Relaxed structures from a DFT study of a free-standing (001) film of 6 cation layers cut from antipolar orthorhombic (Pbca) Hf0.5Zr0.5O2; indexed on a 10.0 × 5.2 × 5.1 Å cell, Hf and Zr in alternate planes, with 2 H2O taken up on each face per 53 Å² cell

They can include metastable forms, forms that only their symmetry keeps from distorting, and reference structures, such as a clean host or a free molecule. Many lattices were held, and may come from another functional. Learned potentials proposed many of the starting structures, and made any amorphous part.

A film (8 H, 12 Hf, 52 O and 12 Zr atoms), relaxed in r2SCAN+rVV10:
84
Lattice="5.238 0 0 0 10.0239 0 0 0 31.7" pbc="T T F"
H 2.167 9.24 7.021
H 4.743 5.801 7.081
O 1.81 8.849 7.823
H 2.501 5.683 7.949
O 4.369 6.159 7.89
H 5.186 9.418 7.918
O 1.795 5.118 8.322
O 4.494 9.981 8.317
O 1.944 1.932 9.11
O 4.578 3.097 9.187
Zr 2.875 8.893 9.542
Hf 0.123 1.333 9.648
Zr 2.726 3.677 9.607
Hf 0.248 6.149 9.569
O 1.948 7.183 10.196
O 4.585 7.875 10.17
O 3.952 5.269 10.712
O 1.341 9.819 10.697
O 3.851 0.292 10.794
O 1.239 4.762 10.81
O 0.594 2.066 11.593
O 3.189 2.948 11.602
Hf 2.452 6.172 12.025
Zr 5.078 8.853 12.028
Hf 2.417 1.132 12.102
Zr 5.027 3.873 12.086
O 3.275 7.932 12.646
O 0.669 7.104 12.679
O 3.994 0.245 13.307
O 1.372 4.797 13.319
O 3.881 5.271 13.315
O 1.263 9.794 13.304
O 1.981 2.065 14.022
O 4.61 2.94 14.044
Hf 0.182 1.154 14.608
Zr 2.795 3.843 14.605
Hf 0.199 6.161 14.571
Zr 2.816 8.857 14.574
O 1.98 7.099 15.195
O 4.613 7.931 15.162
O 3.879 0.246 15.845
O 1.371 9.805 15.845
O 1.26 4.793 15.858
O 3.989 5.258 15.857
O 0.651 2.088 16.508
O 3.254 2.92 16.541
Hf 2.43 1.149 17.132
Zr 5.053 3.845 17.129
Hf 2.449 6.167 17.094
Zr 5.073 8.856 17.098
O 0.649 7.078 17.681
O 3.258 7.953 17.659
O 3.987 0.26 18.388
O 1.367 4.783 18.397
O 3.874 5.257 18.395
O 1.258 9.81 18.384
O 1.961 2.093 19.024
O 4.592 2.921 19.057
Hf 0.212 6.145 19.599
Zr 2.842 8.887 19.617
Hf 0.178 1.162 19.678
Zr 2.789 3.842 19.675
O 2.035 7.079 20.109
O 4.679 7.962 20.1
O 4.016 5.305 20.908
O 1.391 9.775 20.893
O 3.916 0.259 20.99
O 1.288 4.809 21.005
O 0.682 2.172 21.507
O 3.281 2.865 21.532
Hf 2.382 1.138 22.133
Hf 2.505 6.347 22.054
Zr 5.141 8.69 22.095
Zr 4.991 3.883 22.16
O 3.288 8.112 22.513
O 0.685 6.947 22.593
O 0.835 0.108 23.381
O 3.373 4.972 23.385
H 0.128 0.674 23.754
O 3.5 1.152 23.812
H 2.68 4.411 23.785
O 0.818 3.847 23.879
H 3.128 0.795 24.622
H 0.458 4.241 24.679

A film (8 H, 12 Hf, 52 O and 12 Zr atoms), relaxed in r2SCAN+rVV10:
84
Lattice="5.238 0 0 0 10.0239 0 0 0 31.7" pbc="T T F"
H 2.17 9.205 7.01
H 4.747 5.758 7.076
O 1.812 8.82 7.814
H 2.504 5.657 7.938
O 4.371 6.122 7.882
H 5.19 9.391 7.91
O 1.796 5.093 8.311
O 4.497 9.954 8.308
O 1.947 1.909 9.103
O 4.581 3.07 9.176
Zr 2.878 8.866 9.533
Hf 0.127 1.307 9.638
Zr 2.73 3.654 9.596
Hf 0.251 6.123 9.56
O 1.952 7.156 10.187
O 4.588 7.849 10.159
O 3.955 5.243 10.703
O 1.344 9.793 10.688
O 3.854 0.266 10.785
O 1.242 4.736 10.801
O 0.596 2.039 11.584
O 3.192 2.923 11.593
Hf 2.455 6.148 12.016
Zr 5.08 8.83 12.019
Hf 2.42 1.108 12.092
Zr 5.03 3.848 12.077
O 3.279 7.908 12.638
O 0.672 7.08 12.668
O 3.996 0.221 13.299
O 1.375 4.773 13.308
O 3.885 5.246 13.304
O 1.266 9.77 13.296
O 1.984 2.041 14.011
O 4.613 2.916 14.035
Hf 0.185 1.131 14.6
Zr 2.797 3.819 14.595
Hf 0.202 6.139 14.56
Zr 2.819 8.836 14.566
O 1.982 7.077 15.184
O 4.615 7.908 15.155
O 3.882 0.224 15.84
O 1.262 4.77 15.845
O 3.992 5.235 15.845
O 1.374 9.781 15.838
O 0.655 2.064 16.496
O 3.257 2.895 16.533
Hf 2.433 1.125 17.126
Zr 5.056 3.821 17.115
Hf 2.451 6.145 17.081
Zr 5.074 8.832 17.093
O 0.653 7.055 17.672
O 3.259 7.929 17.653
O 3.987 0.234 18.387
O 1.37 4.76 18.382
O 3.879 5.235 18.381
O 1.259 9.784 18.378
O 1.96 2.067 19.016
O 4.6 2.897 19.043
Hf 0.215 6.111 19.588
Zr 2.836 8.86 19.611
Hf 0.182 1.137 19.677
Zr 2.796 3.818 19.657
O 2.032 7.053 20.109
O 4.678 7.927 20.091
O 4.019 5.278 20.898
O 1.388 9.755 20.888
O 3.919 0.219 20.989
O 1.286 4.773 20.993
O 0.673 2.123 21.522
O 3.282 2.843 21.495
Hf 2.51 6.3 22.05
Hf 2.41 1.116 22.135
Zr 5.149 8.64 22.069
Zr 4.992 3.842 22.152
O 3.308 8.051 22.518
O 0.693 6.916 22.598
O 0.904 0.01 23.406
O 3.371 4.92 23.374
O 3.437 1.12 23.82
H 2.681 4.36 23.782
O 0.815 3.817 23.868
H 4.385 0.991 23.954
H 1.33 9.777 24.231
H 0.46 4.163 24.69

A film (8 H, 12 Hf, 52 O and 12 Zr atoms), relaxed in r2SCAN+rVV10:
84
Lattice="5.238 0 0 0 10.0239 0 0 0 31.6" pbc="T T F"
H 4.731 5.799 7.04
H 2.165 9.24 6.977
O 4.358 6.157 7.85
O 1.805 8.848 7.778
H 2.491 5.683 7.907
H 5.181 9.419 7.873
O 1.785 5.118 8.28
O 4.489 9.982 8.272
O 1.937 1.934 9.067
O 4.571 3.099 9.144
Hf 0.24 6.148 9.527
Zr 2.868 8.892 9.498
Hf 0.116 1.334 9.604
Zr 2.719 3.677 9.565
O 4.579 7.875 10.125
O 1.939 7.182 10.155
O 3.843 0.293 10.746
O 3.945 5.27 10.673
O 1.333 9.82 10.652
O 1.231 4.762 10.77
O 0.586 2.067 11.55
O 3.182 2.949 11.56
Zr 5.018 3.874 12.046
Hf 2.442 6.17 11.984
Zr 5.071 8.852 11.982
Hf 2.411 1.133 12.057
O 0.661 7.103 12.639
O 3.266 7.932 12.598
O 3.988 0.245 13.256
O 1.363 4.796 13.282
O 3.871 5.271 13.277
O 1.255 9.796 13.257
O 1.974 2.066 13.982
O 4.601 2.941 14.002
Hf 0.19 6.157 14.533
Zr 2.804 8.852 14.522
Hf 0.172 1.156 14.562
Zr 2.788 3.843 14.568
O 4.604 7.93 15.109
O 1.968 7.097 15.158
O 3.866 0.244 15.782
O 1.248 4.787 15.824
O 3.981 5.257 15.824
O 1.361 9.807 15.793
O 0.638 2.086 16.477
O 3.249 2.92 16.506
Zr 5.07 8.853 17.039
Hf 2.432 1.144 17.081
Zr 5.044 3.845 17.103
Hf 2.428 6.155 17.063
O 0.629 7.072 17.639
O 3.249 7.942 17.605
O 3.994 0.256 18.299
O 1.262 9.808 18.324
O 1.35 4.775 18.372
O 3.855 5.25 18.364
O 1.967 2.093 18.996
O 4.583 2.927 19.054
Zr 2.835 8.845 19.545
Hf 0.183 1.152 19.605
Hf 0.175 6.165 19.575
Zr 2.773 3.852 19.654
O 2.023 7.042 20.04
O 4.665 7.969 20.067
O 3.885 0.249 20.812
O 1.359 9.774 20.84
O 3.994 5.287 20.884
O 1.26 4.8 20.986
O 0.677 2.102 21.523
O 3.268 2.844 21.568
Hf 2.44 1.052 22.045
Hf 2.447 6.361 22.012
Zr 4.985 3.854 22.114
Zr 5.069 8.847 22.144
O 3.25 8.101 22.397
O 0.668 7.081 22.56
O 3.924 0.464 23.406
O 3.333 5.003 23.355
O 1.247 9.977 23.456
H 2.654 4.449 23.78
H 4.616 0.953 23.862
O 0.709 3.837 23.888
H 1.881 9.431 23.939
H 0.344 4.339 24.623
